Relaxed structures: Cmcm YSi(010) on Pm-3m HoTl(110)

5 cells of YSi(010) on 4 of HoTl(110), with [001] along [001]; the film is strained by −1.3% and −2.8% in the plane and +0.7% along its normal. The learned potential PET-MAD placed the film on the substrate, for up to three pairs of terminations. DFT then relaxed up to 6 Å on each side of the interface, with the rest of the substrate held and the rest of the film rigid, and the same atoms of each slab alone.

The interface (20 Ho, 30 Si, 20 Tl and 30 Y atoms), relaxed in r2SCAN+rVV10:
100
Lattice="3.7311 0 0 0 21.106 0 0 0 40.32" pbc="T T F"
Tl 1.858 2.643 6.527
Tl 1.858 7.92 6.527
Tl 1.858 13.196 6.527
Tl 1.858 18.473 6.527
Ho 3.724 0.007 6.633
Ho 3.724 5.284 6.633
Ho 3.724 10.56 6.633
Ho 3.724 15.837 6.633
Tl 1.862 0.008 9.323
Ho 3.729 2.643 9.33
Tl 1.862 5.284 9.323
Ho 3.729 7.919 9.33
Tl 1.862 10.561 9.323
Ho 3.729 13.196 9.33
Tl 1.862 15.837 9.323
Ho 3.729 18.472 9.33
Ho 0 0 11.996
Tl 1.866 2.638 11.996
Ho 0 5.277 11.996
Tl 1.866 7.915 11.996
Ho 0 10.553 11.996
Tl 1.866 13.191 11.996
Ho 0 15.829 11.996
Tl 1.866 18.468 11.996
Ho 3.73 7.903 14.567
Ho 3.729 13.17 14.565
Tl 1.866 21.093 14.563
Ho 3.728 2.66 14.679
Tl 1.864 5.218 14.743
Ho 3.729 18.409 14.663
Tl 1.865 10.533 14.762
Tl 1.865 15.846 14.757
Tl 1.864 12.997 17.149
Tl 1.864 8.015 17.159
Ho 3.729 21.035 17.172
Tl 1.858 2.647 17.493
Tl 1.861 18.319 17.454
Ho 3.73 5.475 17.574
Ho 3.73 15.519 17.614
Ho 3.73 10.513 17.753
Y 1.865 8.344 20.203
Y 1.865 12.718 20.199
Y 1.865 4.065 20.3
Y 1.865 17.013 20.294
Y 1.865 21.099 20.278
Si 3.73 6.212 20.903
Si 3.73 10.531 20.854
Si 3.73 14.858 20.89
Si 3.73 2.024 21.118
Si 3.73 19.059 21.106
Si 1.865 6.279 22.511
Si 1.865 10.535 22.469
Si 1.865 14.792 22.501
Si 1.865 2.067 22.646
Si 1.865 19.009 22.64
Y 3.73 8.416 23.233
Y 3.73 12.656 23.229
Y 3.73 4.2 23.307
Y 3.73 16.872 23.301
Y 3.73 21.09 23.348
Y 1.865 2.093 25.579
Y 1.865 6.314 25.579
Y 1.865 10.536 25.579
Y 1.865 14.757 25.579
Y 1.865 18.978 25.579
Si 3.731 4.204 26.284
Si 3.731 8.425 26.284
Si 3.731 12.646 26.284
Si 3.731 16.867 26.284
Si 3.731 21.089 26.284
Si 1.865 4.204 27.874
Si 1.865 8.425 27.874
Si 1.865 12.646 27.874
Si 1.865 16.867 27.874
Si 1.865 21.088 27.874
Y 3.731 2.093 28.58
Y 3.731 6.315 28.58
Y 3.731 10.536 28.58
Y 3.731 14.757 28.58
Y 3.731 18.978 28.58
Y 1.863 4.204 30.86
Y 1.863 8.425 30.86
Y 1.863 12.646 30.86
Y 1.863 16.867 30.86
Y 1.863 21.089 30.86
Si 3.726 2.095 31.585
Si 3.726 6.316 31.585
Si 3.726 10.538 31.585
Si 3.726 14.759 31.585
Si 3.726 18.98 31.585
Si 1.86 2.098 33.157
Si 1.86 6.319 33.157
Si 1.86 10.54 33.157
Si 1.86 14.761 33.157
Si 1.86 18.982 33.157
Y 3.724 4.21 33.808
Y 3.724 8.431 33.808
Y 3.724 12.653 33.808
Y 3.724 16.874 33.808
Y 3.724 21.095 33.808

The strained slab of Cmcm YSi(010) alone (30 Si and 30 Y atoms), relaxed in r2SCAN+rVV10:
60
Lattice="3.7311 0 0 0 21.106 0 0 0 26.88" pbc="T T F"
Y 1.863 4.195 6.701
Y 1.863 8.416 6.701
Y 1.863 12.637 6.701
Y 1.863 16.859 6.701
Y 1.863 21.08 6.701
Si 3.728 2.084 7.336
Si 3.728 6.306 7.336
Si 3.728 10.527 7.336
Si 3.728 14.748 7.336
Si 3.728 18.969 7.336
Si 1.863 2.084 8.934
Si 1.863 6.305 8.934
Si 1.863 10.526 8.934
Si 1.863 14.748 8.934
Si 1.863 18.969 8.934
Y 3.729 4.194 9.627
Y 3.729 8.415 9.627
Y 3.729 12.637 9.627
Y 3.729 16.858 9.627
Y 3.729 21.079 9.627
Y 1.864 2.082 11.94
Y 1.864 6.303 11.94
Y 1.864 10.525 11.94
Y 1.864 14.746 11.94
Y 1.864 18.967 11.94
Si 3.73 4.193 12.645
Si 3.73 8.414 12.645
Si 3.73 12.635 12.645
Si 3.73 16.856 12.645
Si 3.73 21.078 12.645
Si 1.865 4.193 14.235
Si 1.865 8.414 14.235
Si 1.865 12.635 14.235
Si 1.865 16.856 14.235
Si 1.865 21.078 14.235
Y 3.73 2.082 14.941
Y 3.73 6.304 14.941
Y 3.73 10.525 14.941
Y 3.73 14.746 14.941
Y 3.73 18.967 14.941
Y 1.863 4.193 17.221
Y 1.863 8.414 17.221
Y 1.863 12.635 17.221
Y 1.863 16.857 17.221
Y 1.863 21.078 17.221
Si 3.726 2.084 17.946
Si 3.726 6.306 17.946
Si 3.726 10.527 17.946
Si 3.726 14.748 17.946
Si 3.726 18.969 17.946
Si 1.86 2.087 19.518
Si 1.86 6.308 19.518
Si 1.86 10.529 19.518
Si 1.86 14.75 19.518
Si 1.86 18.971 19.518
Y 3.724 4.199 20.169
Y 3.724 8.42 20.169
Y 3.724 12.642 20.169
Y 3.724 16.863 20.169
Y 3.724 21.084 20.169
